Relaxed structures from a DFT study of Cu(hfac)(cod) adsorbed on Cu(111)

They can include metastable forms and reference structures, such as a clean host or a free molecule. Learned potentials proposed many of the starting structures, and made any amorphous part.

A slab (C13Cu101F6H13O2), relaxed in rev-vdW-DF2 with the first 50 atoms held:
135
Lattice="12.7551 0 0 -6.3776 11.0463 0 0 0 25" pbc="T T F"
Cu 1.275 0.736 6
Cu 3.826 0.736 6
Cu 6.378 0.736 6
Cu 8.929 0.736 6
Cu 11.48 0.736 6
Cu 0 2.946 6
Cu 2.551 2.946 6
Cu 5.102 2.946 6
Cu 7.653 2.946 6
Cu 10.204 2.946 6
Cu -1.276 5.155 6
Cu 1.275 5.155 6
Cu 3.826 5.155 6
Cu 6.378 5.155 6
Cu 8.929 5.155 6
Cu -2.551 7.364 6
Cu 0 7.364 6
Cu 2.551 7.364 6
Cu 5.102 7.364 6
Cu 7.653 7.364 6
Cu -3.827 9.573 6
Cu -1.276 9.573 6
Cu 1.275 9.573 6
Cu 3.826 9.573 6
Cu 6.378 9.573 6
Cu 0 0 8.083
Cu 2.551 0 8.083
Cu 5.102 0 8.083
Cu 7.653 0 8.083
Cu 10.204 0 8.083
Cu -1.276 2.209 8.083
Cu 1.276 2.209 8.083
Cu 3.826 2.209 8.083
Cu 6.378 2.209 8.083
Cu 8.929 2.209 8.083
Cu -2.551 4.418 8.083
Cu 0 4.418 8.083
Cu 2.551 4.418 8.083
Cu 5.102 4.418 8.083
Cu 7.653 4.418 8.083
Cu -3.827 6.628 8.083
Cu -1.276 6.628 8.083
Cu 1.275 6.628 8.083
Cu 3.826 6.628 8.083
Cu 6.378 6.628 8.083
Cu -5.102 8.837 8.083
Cu -2.551 8.837 8.083
Cu 0 8.837 8.083
Cu 2.551 8.837 8.083
Cu 5.102 8.837 8.083
Cu -0.001 1.475 10.14
Cu 2.55 1.475 10.147
Cu 5.1 1.477 10.148
Cu -1.273 3.686 10.147
Cu 1.278 3.687 10.149
Cu 3.823 3.683 10.148
Cu 6.374 3.681 10.149
Cu -0.003 5.889 10.13
Cu 2.554 5.891 10.132
Cu 5.097 5.893 10.148
Cu -3.835 8.105 10.148
Cu -1.284 8.104 10.136
Cu 1.276 8.104 10.13
Cu 6.372 8.1 10.148
Cu -5.104 10.316 10.143
Cu -2.559 10.317 10.146
Cu 0.001 10.309 10.149
Cu 7.666 1.461 10.182
Cu 10.185 1.466 10.178
Cu 8.926 3.684 10.15
Cu -2.548 5.892 10.156
Cu 7.651 5.891 10.152
Cu 3.816 8.115 10.19
Cu 2.561 10.314 10.222
Cu 5.081 10.301 10.176
Cu 1.278 0.745 12.214
Cu 3.813 0.744 12.221
Cu 6.344 0.733 12.198
Cu 11.509 0.762 12.187
Cu 2.55 2.946 12.21
Cu 5.094 2.949 12.218
Cu 0.006 2.954 12.213
Cu 7.64 2.969 12.202
Cu 10.216 2.978 12.193
Cu 1.271 5.144 12.211
Cu -1.266 5.171 12.232
Cu 3.824 5.151 12.205
Cu 6.373 5.154 12.223
Cu 8.928 5.164 12.217
Cu 2.515 7.333 12.211
Cu 5.113 7.34 12.201
Cu -2.574 7.371 12.206
Cu -0.049 7.376 12.169
Cu 7.65 7.363 12.218
Cu 1.228 9.537 12.205
Cu -3.831 9.579 12.218
Cu -1.306 9.584 12.204
Cu 6.403 9.575 12.184
Cu 8.927 0.746 12.333
Cu 3.837 9.567 12.335
Cu 1.062 6.661 14.161
O 8.79 0.741 14.375
O 4.035 9.293 14.364
H 2.433 4.566 14.945
H -0.407 8.757 14.903
H -1.483 6.685 15.142
C 9.622 0.992 15.29
H 3.499 6.647 15.256
C 4.59 9.946 15.292
F 10.341 3.275 15.385
H 0.234 4.031 15.648
C 1.95 5.271 15.634
C 0.044 8.048 15.61
F 5.837 7.93 15.681
H 1.76 9.282 15.706
F 6.956 9.806 15.661
C 10.668 0.185 15.766
F 8.237 2.877 15.824
C 2.583 6.468 15.831
C -0.598 6.853 15.768
C 9.477 2.383 15.962
C 5.772 9.234 16.005
C 0.731 4.736 16.336
C 1.232 8.576 16.368
H 11.263 0.566 16.595
C -0.302 5.794 16.8
C 2.236 7.508 16.868
H -1.238 5.264 17.029
H 1.044 4.13 17.208
H 3.161 8.028 17.161
H 0.882 9.176 17.229
F 9.772 2.359 17.289
F 5.667 9.316 17.36
H 0.028 6.264 17.736
H 1.858 7.023 17.777

A slab (C13Cu101F6H13O2), relaxed in rev-vdW-DF2 with the first 50 atoms held:
135
Lattice="12.7551 0 0 -6.3776 11.0463 0 0 0 25" pbc="T T F"
Cu 1.275 0.736 6
Cu 3.826 0.736 6
Cu 6.378 0.736 6
Cu 8.929 0.736 6
Cu 11.48 0.736 6
Cu 0 2.946 6
Cu 2.551 2.946 6
Cu 5.102 2.946 6
Cu 7.653 2.946 6
Cu 10.204 2.946 6
Cu -1.276 5.155 6
Cu 1.275 5.155 6
Cu 3.826 5.155 6
Cu 6.378 5.155 6
Cu 8.929 5.155 6
Cu -2.551 7.364 6
Cu 0 7.364 6
Cu 2.551 7.364 6
Cu 5.102 7.364 6
Cu 7.653 7.364 6
Cu -3.827 9.573 6
Cu -1.276 9.573 6
Cu 1.275 9.573 6
Cu 3.826 9.573 6
Cu 6.378 9.573 6
Cu 0 0 8.083
Cu 2.551 0 8.083
Cu 5.102 0 8.083
Cu 7.653 0 8.083
Cu 10.204 0 8.083
Cu -1.276 2.209 8.083
Cu 1.276 2.209 8.083
Cu 3.826 2.209 8.083
Cu 6.378 2.209 8.083
Cu 8.929 2.209 8.083
Cu -2.551 4.418 8.083
Cu 0 4.418 8.083
Cu 2.551 4.418 8.083
Cu 5.102 4.418 8.083
Cu 7.653 4.418 8.083
Cu -3.827 6.628 8.083
Cu -1.276 6.628 8.083
Cu 1.275 6.628 8.083
Cu 3.826 6.628 8.083
Cu 6.378 6.628 8.083
Cu -5.102 8.837 8.083
Cu -2.551 8.837 8.083
Cu 0 8.837 8.083
Cu 2.551 8.837 8.083
Cu 5.102 8.837 8.083
Cu -0.002 1.475 10.147
Cu 2.549 1.476 10.149
Cu 5.097 1.468 10.145
Cu 7.647 1.471 10.139
Cu 10.201 1.481 10.148
Cu 1.273 3.685 10.146
Cu 3.82 3.685 10.144
Cu 6.371 3.673 10.131
Cu -0.008 5.891 10.15
Cu 5.092 5.897 10.135
Cu 7.653 5.892 10.129
Cu -3.825 8.112 10.133
Cu -1.278 8.105 10.143
Cu 6.366 8.106 10.133
Cu -5.103 10.317 10.141
Cu -2.549 10.318 10.145
Cu 0 10.31 10.141
Cu -1.281 3.685 10.15
Cu 8.921 3.695 10.162
Cu -2.565 5.893 10.161
Cu 2.546 5.915 10.184
Cu 1.293 8.091 10.18
Cu 3.822 8.1 10.24
Cu 2.568 10.298 10.176
Cu 5.082 10.305 10.174
Cu 1.272 0.749 12.213
Cu 3.818 0.743 12.219
Cu 6.363 0.743 12.216
Cu 8.912 0.764 12.184
Cu 11.482 0.773 12.199
Cu 2.541 2.949 12.214
Cu 5.086 2.926 12.2
Cu 7.644 2.937 12.207
Cu -0.012 2.955 12.217
Cu 10.187 2.968 12.22
Cu 1.25 5.137 12.2
Cu 3.833 5.136 12.192
Cu 6.367 5.102 12.158
Cu -1.305 5.157 12.216
Cu -2.557 7.376 12.212
Cu -0.034 7.366 12.188
Cu 7.684 7.402 12.163
Cu -3.817 9.598 12.201
Cu -1.287 9.582 12.215
Cu 1.24 9.599 12.188
Cu 6.404 9.587 12.175
Cu 8.886 5.182 12.276
Cu 5.175 7.318 12.251
Cu 3.834 9.583 12.321
Cu 2.543 7.366 12.354
Cu 6.931 6.29 14.144
O 2.384 7.248 14.392
O 4.028 9.736 14.355
H 5.454 4.213 14.89
H -4.352 8.345 14.913
H 6.075 8.632 15.132
H 7.766 3.939 15.211
F -0.2 6.658 15.247
C 1.828 7.934 15.298
C 3.184 10.016 15.251
F 10.876 0.956 15.567
C 5.939 4.909 15.586
H 4.179 6.082 15.595
C 7.886 7.663 15.6
F 8.707 1.165 15.732
H -3.109 6.491 15.716
C 6.536 7.846 15.741
C 2.107 9.243 15.713
C 7.28 4.733 15.789
C 9.759 0.332 15.971
C 0.745 7.154 16.084
C 5.007 5.858 16.287
C 8.785 6.729 16.363
H 1.504 9.657 16.52
F 1.31 6.099 16.725
C 8.129 5.408 16.838
C 5.636 7.193 16.763
F 0.101 7.896 17.018
H 4.811 7.887 16.986
H 8.937 4.717 17.123
H 4.541 5.348 17.151
H -3.544 7.258 17.237
F 9.837 0.172 17.321
H 7.536 5.582 17.745
H 6.181 7.047 17.706

A slab (C13Cu101F6H13O2), relaxed in rev-vdW-DF2 with the first 50 atoms held:
135
Lattice="12.7551 0 0 -6.3776 11.0463 0 0 0 25" pbc="T T F"
Cu 1.275 0.736 6
Cu 3.826 0.736 6
Cu 6.378 0.736 6
Cu 8.929 0.736 6
Cu 11.48 0.736 6
Cu 0 2.946 6
Cu 2.551 2.946 6
Cu 5.102 2.946 6
Cu 7.653 2.946 6
Cu 10.204 2.946 6
Cu -1.276 5.155 6
Cu 1.275 5.155 6
Cu 3.826 5.155 6
Cu 6.378 5.155 6
Cu 8.929 5.155 6
Cu -2.551 7.364 6
Cu 0 7.364 6
Cu 2.551 7.364 6
Cu 5.102 7.364 6
Cu 7.653 7.364 6
Cu -3.827 9.573 6
Cu -1.276 9.573 6
Cu 1.275 9.573 6
Cu 3.826 9.573 6
Cu 6.378 9.573 6
Cu 0 0 8.083
Cu 2.551 0 8.083
Cu 5.102 0 8.083
Cu 7.653 0 8.083
Cu 10.204 0 8.083
Cu -1.276 2.209 8.083
Cu 1.276 2.209 8.083
Cu 3.826 2.209 8.083
Cu 6.378 2.209 8.083
Cu 8.929 2.209 8.083
Cu -2.551 4.418 8.083
Cu 0 4.418 8.083
Cu 2.551 4.418 8.083
Cu 5.102 4.418 8.083
Cu 7.653 4.418 8.083
Cu -3.827 6.628 8.083
Cu -1.276 6.628 8.083
Cu 1.275 6.628 8.083
Cu 3.826 6.628 8.083
Cu 6.378 6.628 8.083
Cu -5.102 8.837 8.083
Cu -2.551 8.837 8.083
Cu 0 8.837 8.083
Cu 2.551 8.837 8.083
Cu 5.102 8.837 8.083
Cu 0.004 1.474 10.131
Cu 2.546 1.475 10.148
Cu 10.202 1.472 10.128
Cu -1.275 3.686 10.133
Cu 3.82 3.681 10.148
Cu 6.369 3.686 10.148
Cu 8.921 3.685 10.137
Cu -2.55 5.891 10.149
Cu 5.099 5.897 10.144
Cu 7.646 5.897 10.146
Cu -3.829 8.104 10.148
Cu 3.825 8.102 10.139
Cu 6.377 8.101 10.146
Cu -5.106 10.311 10.148
Cu -2.555 10.309 10.149
Cu -0.003 10.312 10.149
Cu 2.555 10.314 10.146
Cu 5.105 10.312 10.145
Cu 5.099 1.473 10.152
Cu 7.657 1.474 10.156
Cu 1.263 3.697 10.193
Cu 0.009 5.897 10.223
Cu 2.529 5.882 10.177
Cu -1.262 8.089 10.182
Cu 1.256 8.093 10.177
Cu 1.273 0.732 12.204
Cu 3.822 0.737 12.223
Cu 6.378 0.747 12.215
Cu 11.477 0.717 12.198
Cu 8.941 0.754 12.231
Cu -0.041 2.912 12.218
Cu 2.559 2.923 12.203
Cu 5.098 2.945 12.218
Cu 7.63 2.953 12.206
Cu 10.156 2.956 12.174
Cu -1.323 5.121 12.207
Cu 3.85 5.155 12.186
Cu 6.373 5.159 12.217
Cu 8.899 5.164 12.205
Cu -2.584 7.359 12.199
Cu 2.581 7.389 12.185
Cu 5.105 7.371 12.214
Cu 7.641 7.37 12.221
Cu -3.835 9.576 12.218
Cu -1.29 9.598 12.201
Cu 1.289 9.608 12.189
Cu 3.833 9.58 12.212
Cu 6.377 9.571 12.209
Cu 1.283 5.15 12.338
Cu -0.001 7.375 12.336
Cu 11.252 2.191 14.16
O 1.437 4.928 14.376
O -0.123 7.473 14.374
H 0.006 0.181 14.932
H 9.646 4.17 14.911
H 8.717 2.03 15.172
H 0.936 2.325 15.231
C 2.008 5.575 15.298
C 0.715 7.702 15.289
F 1.406 9.995 15.302
C 12.239 0.853 15.625
C 10.154 3.497 15.614
F 4.375 5.327 15.563
H 4.224 10.557 15.644
H -0.967 4.843 15.679
C 0.039 2.089 15.815
C 9.596 2.262 15.786
F 3.164 3.52 15.761
C 1.74 6.871 15.766
F -0.654 9.574 15.901
C 3.183 4.845 16.003
C 0.6 9.099 15.954
C 11.063 0.238 16.335
C -1.441 4.108 16.353
H 2.344 7.238 16.595
C 9.975 1.23 16.818
C -0.364 3.112 16.849
H 9.078 0.643 17.064
H 0.529 3.693 17.126
H -1.82 4.691 17.214
H 5.042 10.691 17.197
F 0.993 9.103 17.255
F 3.156 5.016 17.353
H 10.292 1.721 17.747
H -0.698 2.611 17.767

A slab (C13Cu101F6H13O2), relaxed in rev-vdW-DF2 with the first 50 atoms held:
135
Lattice="12.7551 0 0 -6.3776 11.0463 0 0 0 25" pbc="T T F"
Cu 1.275 0.736 6
Cu 3.826 0.736 6
Cu 6.378 0.736 6
Cu 8.929 0.736 6
Cu 11.48 0.736 6
Cu 0 2.946 6
Cu 2.551 2.946 6
Cu 5.102 2.946 6
Cu 7.653 2.946 6
Cu 10.204 2.946 6
Cu -1.276 5.155 6
Cu 1.275 5.155 6
Cu 3.826 5.155 6
Cu 6.378 5.155 6
Cu 8.929 5.155 6
Cu -2.551 7.364 6
Cu 0 7.364 6
Cu 2.551 7.364 6
Cu 5.102 7.364 6
Cu 7.653 7.364 6
Cu -3.827 9.573 6
Cu -1.276 9.573 6
Cu 1.275 9.573 6
Cu 3.826 9.573 6
Cu 6.378 9.573 6
Cu 0 0 8.083
Cu 2.551 0 8.083
Cu 5.102 0 8.083
Cu 7.653 0 8.083
Cu 10.204 0 8.083
Cu -1.276 2.209 8.083
Cu 1.276 2.209 8.083
Cu 3.826 2.209 8.083
Cu 6.378 2.209 8.083
Cu 8.929 2.209 8.083
Cu -2.551 4.418 8.083
Cu 0 4.418 8.083
Cu 2.551 4.418 8.083
Cu 5.102 4.418 8.083
Cu 7.653 4.418 8.083
Cu -3.827 6.628 8.083
Cu -1.276 6.628 8.083
Cu 1.275 6.628 8.083
Cu 3.826 6.628 8.083
Cu 6.378 6.628 8.083
Cu -5.102 8.837 8.083
Cu -2.551 8.837 8.083
Cu 0 8.837 8.083
Cu 2.551 8.837 8.083
Cu 5.102 8.837 8.083
Cu 0.002 1.472 10.146
Cu 7.645 1.477 10.142
Cu 10.204 1.477 10.142
Cu 1.275 3.677 10.144
Cu 3.824 3.681 10.15
Cu 6.373 3.683 10.15
Cu -0.004 5.896 10.149
Cu 2.55 1.47 10.152
Cu 5.098 1.473 10.15
Cu -1.276 3.683 10.15
Cu 8.926 3.684 10.151
Cu -2.554 5.894 10.151
Cu 2.551 5.897 10.151
Cu 5.098 5.897 10.159
Cu 7.652 5.894 10.151
Cu -3.829 8.104 10.151
Cu -1.278 8.104 10.154
Cu 1.272 8.103 10.156
Cu 3.827 8.101 10.158
Cu 6.371 8.1 10.16
Cu -5.104 10.31 10.15
Cu -2.552 10.311 10.153
Cu 0.002 10.309 10.158
Cu 2.55 10.308 10.153
Cu 5.096 10.307 10.155
Cu 1.27 0.738 12.218
Cu 3.822 0.738 12.22
Cu 6.371 0.741 12.212
Cu 11.476 0.745 12.196
Cu 8.92 0.758 12.178
Cu -0.004 2.946 12.212
Cu 2.545 2.942 12.215
Cu 5.097 2.946 12.217
Cu 7.647 2.951 12.214
Cu 10.2 2.951 12.214
Cu 1.272 5.148 12.181
Cu 3.816 5.145 12.209
Cu -1.281 5.156 12.207
Cu 6.373 5.156 12.202
Cu 8.925 5.158 12.213
Cu -2.558 7.369 12.216
Cu -0.01 7.368 12.218
Cu 2.543 7.375 12.217
Cu 5.094 7.369 12.245
Cu 7.65 7.369 12.213
Cu -3.83 9.578 12.217
Cu -1.278 9.579 12.221
Cu 1.277 9.576 12.236
Cu 3.818 9.567 12.23
Cu 6.377 9.58 12.213
H 4.121 10.717 14.384
H 1.821 10.859 14.506
Cu 2.89 8.583 14.754
O 1.486 7.182 14.988
O 4.422 7.294 15.033
F -0.608 5.612 15.302
F 6.613 5.817 15.283
C 3.687 10.388 15.345
C 1.76 6.009 15.376
C 4.232 6.101 15.405
C 2.302 10.478 15.421
C 3.019 5.407 15.531
F 0.672 3.86 15.571
F 5.437 4.024 15.699
C 0.54 5.179 15.848
H 3.052 4.371 15.863
C 5.503 5.363 15.89
H 5.471 9.524 16.124
H 0.449 10.969 16.328
H 11.65 0.195 16.438
C 4.725 10.279 16.43
C 1.416 10.55 16.651
H 0.438 8.634 16.753
F 0.418 5.295 17.202
F 5.655 5.572 17.229
H 8.217 0.243 17.347
C 1.108 9.235 17.391
C 2.252 8.349 17.796
C 4.226 9.974 17.852
H 1.958 7.307 17.965
C 3.548 8.638 17.981
H 4.207 7.804 18.245
H 3.576 10.787 18.2
H 0.507 9.48 18.287
H 5.105 9.985 18.516
